Relaxed surfaces of Ra2CdO3 (Pnma)

Miller indices refer to the conventional cell with roughly a = 10.8 Å, b = 3.9 Å, c = 11.3 Å. A slab's termination, or an adsorbate's site, needn't be the most stable one. Unless it was free, the lattice is the bulk crystal's, which may come from another functional.

A (011) slab (12 Cd, 36 O and 24 Ra atoms), relaxed in r2SCAN+rVV10:
72
Lattice="10.8191 0 0 0 12.044 0 0 0 26.5234" pbc="T T F"
Cd 8.146 4.26 8.123
Cd 8.083 10.282 8.123
O 10.213 4.613 8.347
O 6.016 10.635 8.347
O 6.625 5.607 8.523
O 9.604 11.629 8.523
Ra 1.71 5.582 8.625
Ra 3.699 11.604 8.625
Ra 10.577 2.051 9.207
Ra 5.651 8.073 9.207
O 7.832 2.534 9.55
O 8.397 8.556 9.55
O 2.312 3.453 9.828
O 3.097 9.475 9.828
Ra 5.234 3.956 9.923
Ra 0.176 9.978 9.923
Ra 7.145 0.099 10.528
Ra 9.084 6.121 10.528
O 1.323 0.202 10.658
O 4.666 0.875 10.694
O 4.086 6.224 10.658
O 0.743 6.897 10.694
Cd 2.731 1.763 11.152
Cd 2.678 7.785 11.152
Cd 8.166 3.005 11.676
Cd 8.063 9.027 11.676
O 10.222 3.591 11.893
O 6.007 9.613 11.893
O 6.724 4.54 12.136
O 9.505 10.562 12.136
Ra 1.746 4.7 12.293
Ra 3.663 10.722 12.293
Ra 10.688 0.822 12.892
Ra 5.541 6.844 12.892
O 7.822 1.35 13.161
O 8.407 7.372 13.161
O 2.412 2.201 13.363
O 2.997 8.223 13.363
Ra 5.278 2.729 13.631
Ra 0.131 8.751 13.631
Ra 9.073 4.873 14.23
Ra 7.156 10.895 14.23
O 4.095 5.034 14.388
O 1.314 11.056 14.388
O 0.597 5.983 14.63
O 4.812 12.005 14.63
Cd 2.756 0.546 14.847
Cd 2.653 6.568 14.847
Cd 8.141 1.788 15.372
Cd 8.088 7.81 15.372
O 10.076 2.676 15.829
O 6.153 8.698 15.829
O 6.733 3.349 15.865
O 9.496 9.371 15.865
Ra 1.735 3.452 15.995
Ra 3.674 9.474 15.995
Ra 5.585 5.617 16.6
Ra 10.643 11.639 16.6
O 7.722 0.098 16.696
O 8.507 6.12 16.696
O 2.422 1.017 16.973
O 2.987 7.039 16.973
Ra 5.168 1.5 17.317
Ra 0.242 7.522 17.317
Ra 9.109 3.991 17.899
Ra 7.12 10.013 17.899
O 4.194 3.966 18
O 1.216 9.988 18
O 0.606 4.961 18.177
O 4.803 10.983 18.177
Cd 2.673 5.313 18.401
Cd 2.736 11.335 18.401

A (012) slab (16 Cd, 48 O and 32 Ra atoms), relaxed in r2SCAN+rVV10 with the first 40 atoms held:
96
Lattice="10.8191 0 0 0 13.7729 0 0 0 29.6718" pbc="T T F"
O 8.428 8.274 12.145
Ra 3.651 11.907 12.273
Ra 9.061 5.512 12.606
O 3.019 9.144 12.733
Cd 8.162 2.287 12.753
O 4.002 5.768 12.779
Ra 0.125 9.522 12.989
O 10.197 2.905 13.171
O 0.622 6.546 13.305
Ra 10.694 13.703 13.488
O 7.801 0.308 13.743
O 6.817 3.684 13.698
Cd 2.657 7.165 13.723
Ra 1.758 3.94 13.871
Ra 7.168 11.318 14.203
O 2.391 1.178 14.331
Cd 8.067 8.093 14.351
O 1.408 11.574 14.377
Ra 5.285 1.555 14.586
O 6.031 8.712 14.769
O 4.788 12.353 14.903
Ra 5.534 5.736 15.085
O 8.428 6.114 15.341
O 9.411 9.49 15.295
Cd 2.752 12.971 15.321
Ra 3.651 9.746 15.469
Ra 9.061 3.351 15.801
Cd 8.162 0.126 15.948
O 3.019 6.984 15.929
O 4.002 3.608 15.974
Ra 0.125 7.361 16.184
O 10.197 0.745 16.367
O 0.622 4.386 16.5
Ra 10.694 11.542 16.683
O 6.817 1.523 16.893
Cd 2.657 5.005 16.919
O 7.801 11.92 16.938
Ra 1.758 1.78 17.066
Ra 7.168 9.158 17.399
O 2.391 12.79 17.526
Cd 7.991 12.273 8.186
O 5.924 12.732 8.536
Ra 5.339 10.145 8.847
O 8.19 10.19 8.939
O 9.42 13.577 8.985
Ra 3.68 13.761 9.07
Ra 9.131 7.697 9.507
Cd 8.206 4.343 9.687
O 3.058 11.338 9.664
O 3.951 7.892 9.766
Ra 0.17 11.741 9.833
O 10.213 5.05 9.9
Ra 10.724 2.213 10.252
O 0.455 8.727 10.33
Cd 2.512 9.293 10.413
O 7.872 2.439 10.595
O 6.984 5.807 10.56
Ra 1.876 6.043 10.599
Ra 7.192 13.605 10.937
O 1.365 0.038 11.079
O 2.357 3.358 11.198
Cd 8.046 10.279 11.165
O 4.704 0.714 11.419
Ra 5.245 3.877 11.376
O 5.976 10.829 11.495
Ra 5.506 7.904 11.857
O 9.426 11.677 12.048
Cd 2.74 1.397 12.081
Cd 8.079 5.895 17.591
O 1.393 9.387 17.624
Ra 5.313 13.161 17.815
O 4.843 10.235 18.177
Ra 5.574 3.415 18.296
O 6.115 6.578 18.253
O 8.462 3.934 18.473
Cd 2.773 10.785 18.507
O 9.454 7.253 18.593
Ra 3.627 7.459 18.735
Ra 8.943 1.249 19.072
O 3.836 1.484 19.111
O 2.947 4.852 19.077
Cd 8.307 11.771 19.259
O 10.364 12.337 19.341
Ra 0.095 5.079 19.42
O 0.606 2.241 19.772
Ra 10.649 9.324 19.839
O 6.868 13.172 19.905
Cd 2.613 2.948 19.985
O 7.761 9.727 20.007
Ra 1.688 13.368 20.165
Ra 7.139 7.303 20.602
O 1.399 7.487 20.687
O 2.629 10.875 20.733
Ra 5.48 10.919 20.825
O 4.895 8.333 21.135
Cd 2.828 8.791 21.486

A (111) slab (12 Cd, 36 O and 24 Ra atoms), relaxed in r2SCAN+rVV10 with the first 26 atoms held:
72
Lattice="11.4861 0 0 1.2953 11.9741 0 0 0 25.8802" pbc="T T F"
Ra 7.723 0.379 10.996
Ra 5.058 11.595 11.422
Ra 1.089 9.903 11.547
Ra 10.154 6.173 11.602
O 7.3 10.163 11.805
O 2.576 3.25 12.134
Cd 9.218 9.243 12.229
Cd 8.659 3.247 12.26
O 7.393 4.99 12.341
O 3.815 9.173 12.334
O 1.002 0.159 12.709
O 0.909 7.121 12.742
Ra 6.185 7.482 12.682
O 10.577 3.751 13.138
Ra 5.302 3.39 13.198
O 10.484 10.713 13.171
O 7.671 1.698 13.546
O 4.093 5.881 13.539
Cd 2.827 7.625 13.62
Cd 2.268 1.628 13.651
O 8.91 7.622 13.747
O 4.186 0.709 14.076
Ra 10.397 0.969 14.333
Ra 1.332 4.698 14.278
Ra 7.723 11.251 14.458
Ra 3.763 10.493 14.884
Ra 5.075 0.464 8.034
Ra 2.768 10.952 8.042
O 8.53 11.104 8.329
Ra 11.449 7.322 8.361
O 8.932 6.183 8.73
Cd 10.492 10.722 8.754
O 5.211 10.26 8.885
Cd 9.864 4.292 8.989
O 4.162 4.372 9.181
O 2.15 8.562 9.239
Ra 7.54 8.699 9.152
O 2.442 0.963 9.292
O 12.198 11.606 9.43
Ra 6.6 4.733 9.645
O 11.78 5.104 9.616
Cd 4.168 8.637 10.024
Cd 3.576 2.624 10.109
O 9.059 2.705 10.126
O 5.634 7.101 10.205
O 10.209 8.851 10.197
O 5.5 1.468 10.344
Ra 0.321 2.014 10.72
Ra 2.722 5.765 10.739
Ra 8.764 5.106 15.141
Ra 11.165 8.857 15.16
O 5.986 9.404 15.536
O 1.277 2.02 15.683
O 5.852 3.771 15.675
O 2.428 8.166 15.754
Cd 7.91 8.247 15.771
Cd 7.318 2.235 15.856
Ra 4.887 6.138 16.235
O 11.193 5.768 16.264
O 12.07 11.24 16.45
O 9.336 2.31 16.641
O 9.044 9.909 16.589
Ra 3.947 2.172 16.728
O 7.324 6.5 16.699
Cd 1.622 6.58 16.891
O 6.275 0.612 16.995
Cd 0.994 0.15 17.126
O 2.554 4.689 17.15
Ra 11.523 3.55 17.519
O 4.252 11.741 17.551
Ra 6.411 10.407 17.846
Ra 10.014 11.894 17.838

A (210) slab (16 Cd, 48 O and 32 Ra atoms), relaxed in r2SCAN+rVV10 with the first 36 atoms held:
96
Lattice="11.4096 0 0 0 13.2878 0 0 0 28.9538" pbc="T T F"
Cd 3.412 4.963 12.149
Cd 2.292 11.607 12.149
O 8.032 4.746 12.304
O 9.082 11.39 12.304
O 7.25 1.173 12.482
O 9.864 7.817 12.482
O 4.159 3.305 13.331
O 1.546 9.949 13.331
O 2.327 6.377 13.51
O 3.377 13.02 13.51
Cd 9.117 6.16 13.664
Cd 7.997 12.804 13.664
Ra 9.538 2.698 13.764
Ra 7.576 9.341 13.764
Ra 6.001 5.351 14.241
Ra 11.113 11.994 14.241
O 10.803 5.065 14.445
O 6.311 11.709 14.445
O 0.606 1.653 14.509
O 5.099 8.297 14.509
Ra 5.408 1.368 14.713
Ra 0.297 8.011 14.713
Ra 1.871 4.021 15.19
Ra 3.833 10.664 15.19
Cd 2.292 0.558 15.289
Cd 3.412 7.202 15.289
O 9.082 0.341 15.444
O 8.032 6.985 15.444
O 7.25 3.413 15.623
O 9.864 10.057 15.623
O 4.159 5.545 16.471
O 1.546 12.189 16.471
O 3.377 1.972 16.65
O 2.327 8.616 16.65
Cd 7.997 1.755 16.805
Cd 9.117 8.399 16.805
Ra 6.291 1.133 8.006
Ra 10.823 7.777 8.006
O 5.044 3.475 8.477
O 0.66 10.118 8.477
Ra 3.855 5.752 8.867
Ra 1.85 12.396 8.867
O 8.054 2.289 9.319
O 9.06 8.933 9.319
Cd 3.405 2.506 9.389
O 9.905 5.772 9.43
Cd 2.299 9.15 9.389
O 7.21 12.415 9.43
O 4.024 0.547 9.585
O 1.681 7.191 9.585
Cd 9.45 3.763 9.892
Cd 7.664 10.407 9.892
O 2.394 4.072 10.384
O 3.311 10.716 10.384
Ra 9.329 0.342 10.622
Ra 7.786 6.986 10.622
O 5.038 6.036 11.138
O 0.667 12.68 11.138
Ra 6.285 3.231 11.163
Ra 10.83 9.875 11.163
O 10.74 2.773 11.354
Ra 0.267 5.607 11.416
O 6.375 9.417 11.354
Ra 5.437 12.251 11.416
Ra 1.677 1.744 12.081
Ra 4.028 8.388 12.081
Ra 9.733 4.974 16.872
Ra 7.381 11.618 16.872
Ra 11.142 1.111 17.538
Ra 5.972 7.754 17.538
O 0.67 3.945 17.6
O 5.035 10.589 17.6
O 6.372 0.682 17.816
Ra 5.125 3.487 17.791
O 10.743 7.326 17.816
Ra 0.58 10.131 17.791
Ra 2.081 6.376 18.332
Ra 3.624 13.02 18.332
O 9.016 2.646 18.57
O 8.098 9.29 18.57
Cd 1.96 2.955 19.061
Cd 3.745 9.599 19.061
O 7.386 6.171 19.369
O 9.729 12.815 19.369
O 1.505 0.947 19.524
O 4.2 7.59 19.524
Cd 8.004 4.212 19.565
O 3.356 4.429 19.634
Cd 9.11 10.856 19.565
O 2.349 11.073 19.634
Ra 7.555 0.966 20.087
Ra 9.56 7.61 20.087
O 6.365 3.244 20.477
O 10.749 9.887 20.477
Ra 5.118 5.585 20.947
Ra 0.587 12.229 20.947

A (001) slab (4 Cd, 12 O and 8 Ra atoms), relaxed in r2SCAN+rVV10:
24
Lattice="3.8572 0 0 0 10.8191 0 0 0 28.3796" pbc="T T F"
O 2.893 7.82 8.448
Cd 0.964 8.634 8.662
Ra 2.893 5.542 9.63
O 0.964 10.188 10.17
O 0.964 6.648 10.832
Ra 0.964 1.62 11.197
Ra 2.893 8.895 11.495
O 2.893 3.868 11.839
O 2.893 0.626 12.876
Ra 0.964 5.465 13.27
Cd 2.893 2.668 13.668
O 0.964 8.359 13.708
O 0.964 2.95 14.672
Cd 2.893 8.078 14.712
Ra 0.964 0.055 15.109
O 2.893 6.036 15.503
O 2.893 9.277 16.541
Ra 2.893 3.485 16.885
Ra 0.964 7.03 17.183
O 0.964 1.238 17.548
O 0.964 4.778 18.209
Ra 2.893 0.132 18.75
Cd 0.964 3.225 19.717
O 2.893 2.41 19.932

A (012) slab (16 Cd, 48 O and 32 Ra atoms), relaxed in r2SCAN+rVV10 with the first 38 atoms held:
96
Lattice="10.8191 0 0 0 13.7729 0 0 0 29.3805" pbc="T T F"
O 10.197 2.905 12.227
O 0.622 6.546 12.361
Ra 10.694 13.703 12.543
O 7.801 0.308 12.799
O 6.817 3.684 12.753
Cd 2.657 7.165 12.779
Ra 1.758 3.94 12.926
Ra 7.168 11.318 13.259
O 2.391 1.178 13.387
Cd 8.067 8.093 13.406
O 1.408 11.574 13.432
Ra 5.285 1.555 13.642
O 6.031 8.712 13.825
O 4.788 12.353 13.958
Ra 5.534 5.736 14.141
O 8.428 6.114 14.396
O 9.411 9.49 14.351
Cd 2.752 12.971 14.377
Ra 3.651 9.746 14.524
Ra 9.061 3.351 14.856
Cd 8.162 0.126 15.004
O 4.002 3.608 15.03
O 3.019 6.984 14.984
Ra 0.125 7.361 15.24
O 10.197 0.745 15.422
O 0.622 4.386 15.556
Ra 10.694 11.542 15.739
O 6.817 1.523 15.948
Cd 2.657 5.005 15.974
O 7.801 11.92 15.994
Ra 1.758 1.78 16.122
Ra 7.168 9.158 16.454
Cd 8.067 5.932 16.602
O 1.408 9.414 16.627
O 2.391 12.79 16.582
Ra 5.285 13.168 16.837
O 6.031 6.551 17.02
O 4.788 10.192 17.154
O 8.963 10.079 8.343
Ra 9.22 7.66 8.424
O 1.048 8.093 8.647
O 9.44 0.074 8.733
Cd 8.124 4.387 8.808
Ra 10.797 11.91 8.826
O 10.175 4.959 9.078
Ra 10.691 2.131 9.42
Ra 1.757 5.6 9.545
O 6.878 5.947 9.457
O 7.731 2.52 9.722
Ra 7.171 13.609 9.861
Cd 2.235 8.886 9.963
Cd 7.997 10.328 10.162
O 2.401 3.307 10.344
O 1.491 13.553 10.357
Ra 5.268 3.772 10.48
O 6.019 10.844 10.785
Ra 5.697 8.031 10.887
O 4.927 0.892 10.992
Cd 2.821 1.312 11.042
O 8.435 8.226 11.236
O 9.402 11.604 11.287
Ra 3.754 12.045 11.349
Ra 9.084 5.524 11.72
O 3.124 9.2 11.728
O 4.076 5.919 11.75
Cd 8.149 2.244 11.864
Ra 10.804 9.686 12.193
Ra 5.395 3.412 17.188
Cd 2.739 10.853 17.517
O 9.485 7.178 17.63
O 8.533 3.897 17.653
Ra 3.674 7.574 17.661
Ra 9.163 1.053 18.031
O 3.992 1.493 18.093
O 3.025 4.872 18.145
Cd 8.23 11.786 18.339
O 10.337 12.205 18.389
Ra 0.287 5.066 18.493
O 0.609 2.254 18.595
Ra 10.678 9.325 18.9
O 7.811 9.791 19.037
O 6.901 13.317 19.023
Cd 2.588 2.77 19.219
Cd 7.644 4.212 19.417
Ra 1.762 13.261 19.519
O 2.321 10.578 19.659
Ra 7.167 7.498 19.836
O 1.469 7.15 19.924
Ra 5.281 10.967 19.961
O 4.766 8.138 20.302
Ra 5.387 1.188 20.555
Cd 2.715 8.71 20.572
O 4.03 13.023 20.647
O 6.457 5.005 20.734
O 3.554 3.019 21.038
Ra 3.811 5.437 20.956

A (011) slab (20 Cd, 60 O and 40 Ra atoms), relaxed in r2SCAN+rVV10 with the first 48 atoms held:
120
Lattice="10.8191 0 0 0 12.044 0 0 0 33.8316" pbc="T T F"
O 2.391 2.273 13.43
O 3.019 8.295 13.43
Ra 5.285 2.705 13.576
Ra 0.125 8.727 13.576
Ra 9.061 4.759 14.27
Ra 7.168 10.781 14.27
O 4.002 5.052 14.369
O 1.408 11.074 14.369
O 0.622 5.942 14.67
O 4.788 11.964 14.67
Cd 2.752 0.627 14.909
Cd 2.657 6.649 14.909
Cd 8.162 1.689 15.268
Cd 8.067 7.711 15.268
O 10.197 2.396 15.507
O 6.031 8.418 15.507
O 6.817 3.286 15.808
O 9.411 9.308 15.808
Ra 1.758 3.579 15.907
Ra 3.651 9.601 15.907
Ra 5.534 5.633 16.602
Ra 10.694 11.655 16.602
O 7.801 0.043 16.748
O 8.428 6.065 16.748
O 2.391 1.038 17.084
O 3.019 7.06 17.084
Ra 5.285 1.47 17.23
Ra 0.125 7.492 17.23
Ra 9.061 3.524 17.924
Ra 7.168 9.546 17.924
O 4.002 3.817 18.023
O 1.408 9.839 18.023
O 0.622 4.707 18.324
O 4.788 10.729 18.324
Cd 2.657 5.414 18.563
Cd 2.752 11.436 18.563
Cd 8.162 0.453 18.922
Cd 8.067 6.475 18.922
O 10.197 1.161 19.161
O 6.031 7.183 19.161
O 6.817 2.051 19.462
O 9.411 8.073 19.462
Ra 1.758 2.344 19.561
Ra 3.651 8.366 19.561
Ra 5.534 4.398 20.256
Ra 10.694 10.42 20.256
O 8.428 4.83 20.402
O 7.801 10.852 20.402
Cd 8.155 4.298 8.132
Cd 8.074 10.32 8.132
O 10.226 4.634 8.365
O 6.003 10.656 8.365
O 6.624 5.634 8.538
O 9.605 11.656 8.538
Ra 1.71 5.634 8.674
Ra 3.7 11.656 8.674
Ra 10.581 2.076 9.221
Ra 5.648 8.098 9.221
O 7.83 2.557 9.541
O 8.399 8.579 9.541
O 2.31 3.485 9.847
O 3.099 9.507 9.847
Ra 5.229 3.989 9.934
Ra 0.18 10.011 9.934
Ra 7.148 0.108 10.56
Ra 9.081 6.13 10.56
O 1.369 0.226 10.66
O 4.04 6.248 10.66
O 4.679 0.956 10.771
O 0.73 6.978 10.771
Cd 2.719 1.817 11.193
Cd 2.691 7.839 11.193
Cd 8.161 3.006 11.658
Cd 8.068 9.028 11.658
O 10.206 3.612 11.916
O 6.023 9.634 11.916
O 6.723 4.528 12.169
O 9.505 10.55 12.169
Ra 1.758 4.761 12.309
Ra 3.651 10.783 12.309
Ra 10.694 0.864 12.936
Ra 5.534 6.886 12.936
O 7.765 1.29 13.096
O 8.463 7.312 13.096
O 3.054 5.812 20.736
O 2.356 11.834 20.736
Ra 5.285 0.216 20.896
Ra 0.125 6.238 20.896
Ra 9.061 2.342 21.522
Ra 7.168 8.364 21.522
O 4.096 2.575 21.663
O 1.314 8.597 21.663
O 0.613 3.491 21.916
O 4.796 9.513 21.916
Cd 2.658 4.096 22.173
Cd 2.751 10.118 22.173
Cd 8.1 5.285 22.639
Cd 8.128 11.307 22.639
O 10.089 0.125 23.061
O 6.14 6.147 23.061
O 6.779 0.855 23.172
O 9.45 6.877 23.172
Ra 1.738 0.973 23.272
Ra 3.671 6.995 23.272
Ra 5.59 3.114 23.897
Ra 10.639 9.136 23.897
O 8.509 3.618 23.984
O 7.72 9.64 23.984
O 2.989 4.546 24.29
O 2.42 10.568 24.29
Ra 0.238 5.026 24.61
Ra 5.172 11.048 24.61
Ra 9.109 1.469 25.158
Ra 7.119 7.491 25.158
O 4.195 1.469 25.294
O 1.214 7.491 25.294
O 0.593 2.469 25.466
O 4.816 8.491 25.466
Cd 2.665 2.805 25.7
Cd 2.745 8.827 25.7

A (012) slab (24 Cd, 72 O and 48 Ra atoms), relaxed in r2SCAN+rVV10 with the first 48 atoms held:
144
Lattice="10.8191 0 0 0 13.7729 0 0 0 36.0625" pbc="T T F"
O 4.788 12.353 14.903
Ra 5.534 5.736 15.085
O 8.428 6.114 15.341
O 9.411 9.49 15.295
Cd 2.752 12.971 15.321
Ra 3.651 9.746 15.469
Ra 9.061 3.351 15.801
Cd 8.162 0.126 15.948
O 3.019 6.984 15.929
O 4.002 3.608 15.974
Ra 0.125 7.361 16.184
O 10.197 0.745 16.367
O 0.622 4.386 16.5
Ra 10.694 11.542 16.683
O 6.817 1.523 16.893
Cd 2.657 5.005 16.919
O 7.801 11.92 16.938
Ra 1.758 1.78 17.066
Ra 7.168 9.158 17.399
Cd 8.067 5.932 17.546
O 2.391 12.79 17.526
O 1.408 9.414 17.572
Ra 5.285 13.168 17.782
O 6.031 6.551 17.964
O 4.788 10.192 18.098
Ra 5.534 3.576 18.281
O 8.428 3.953 18.536
O 9.411 7.329 18.491
Cd 2.752 10.811 18.516
Ra 3.651 7.586 18.664
Ra 9.061 1.191 18.996
O 3.019 4.823 19.124
Cd 8.162 11.739 19.144
O 4.002 1.447 19.17
Ra 0.125 5.201 19.38
O 10.197 12.357 19.562
O 0.622 2.225 19.696
Ra 10.694 9.382 19.878
Cd 2.657 2.844 20.114
O 7.801 9.76 20.134
O 6.817 13.136 20.088
Ra 1.758 13.392 20.262
Ra 7.168 6.997 20.594
Cd 8.067 3.772 20.741
O 2.391 10.629 20.722
O 1.408 7.253 20.767
Ra 5.285 11.007 20.977
O 6.031 4.391 21.16
Cd 7.985 12.253 8.195
O 5.919 12.692 8.547
Ra 5.348 10.116 8.869
O 8.189 10.168 8.945
O 9.405 13.56 8.998
Ra 3.668 13.71 9.081
Ra 9.134 7.671 9.508
O 3.06 11.288 9.69
Cd 8.218 4.336 9.751
O 3.963 7.857 9.794
Ra 0.17 11.719 9.824
O 10.225 5.043 9.915
Ra 10.714 2.199 10.262
O 0.442 8.74 10.344
Cd 2.505 9.242 10.403
O 7.857 2.432 10.636
O 6.999 5.831 10.566
Ra 1.885 5.976 10.589
Ra 7.188 13.617 10.939
O 1.349 0.008 11.071
O 2.364 3.321 11.177
Cd 8.059 10.271 11.165
Ra 5.249 3.863 11.35
O 4.704 0.65 11.398
O 5.984 10.775 11.54
Ra 5.526 7.854 11.859
Cd 2.757 1.352 12.046
O 8.454 8.264 12.142
O 9.44 11.656 12.064
Ra 3.63 11.796 12.324
Ra 9.123 5.549 12.665
Cd 8.143 2.309 12.82
O 4.009 5.714 12.785
O 2.996 9.134 12.784
Ra 0.139 9.504 12.992
O 10.208 2.88 13.089
O 0.688 6.444 13.216
Ra 10.699 13.705 13.449
O 6.711 3.687 13.65
Cd 2.668 7.164 13.699
O 7.778 0.317 13.757
Ra 1.796 3.914 13.848
Ra 7.156 11.34 14.18
O 2.433 1.149 14.279
Cd 8.049 8.118 14.342
O 1.382 11.606 14.38
Ra 5.262 1.566 14.597
O 6.035 8.737 14.806
O 4.784 8.006 21.257
Ra 5.557 1.404 21.465
O 9.438 5.137 21.682
Cd 2.77 8.625 21.72
O 8.386 1.822 21.783
Ra 3.664 5.404 21.883
Ra 9.023 12.829 22.214
O 3.041 2.654 22.306
Cd 8.151 9.58 22.364
O 4.108 13.056 22.413
Ra 0.12 3.038 22.613
O 10.131 10.299 22.847
O 0.611 0.09 22.973
Ra 10.68 7.239 23.071
Cd 2.676 0.661 23.242
O 7.823 7.609 23.279
O 6.81 11.029 23.278
Ra 1.696 11.195 23.397
Ra 7.189 4.948 23.738
O 2.365 8.479 23.92
Cd 8.062 1.618 24.017
O 1.379 5.087 23.998
Ra 5.294 8.889 24.203
O 4.835 5.968 24.522
O 6.115 2.321 24.665
Ra 5.57 12.88 24.713
Cd 2.76 6.472 24.898
O 8.455 13.423 24.886
O 9.47 2.963 24.992
Ra 3.631 3.126 25.123
O 2.962 0.539 25.427
Ra 8.934 10.768 25.474
O 3.82 10.912 25.497
Cd 8.314 7.501 25.659
O 10.377 8.003 25.719
Ra 0.105 0.771 25.8
O 0.594 11.7 26.148
Ra 10.649 5.025 26.238
O 6.856 8.886 26.269
Cd 2.601 12.408 26.312
O 7.759 5.455 26.372
Ra 1.685 9.072 26.555
Ra 7.151 3.033 26.982
O 1.414 3.183 27.065
O 2.63 6.575 27.117
Ra 5.471 6.627 27.194
O 4.9 4.051 27.516
Cd 2.834 4.49 27.868
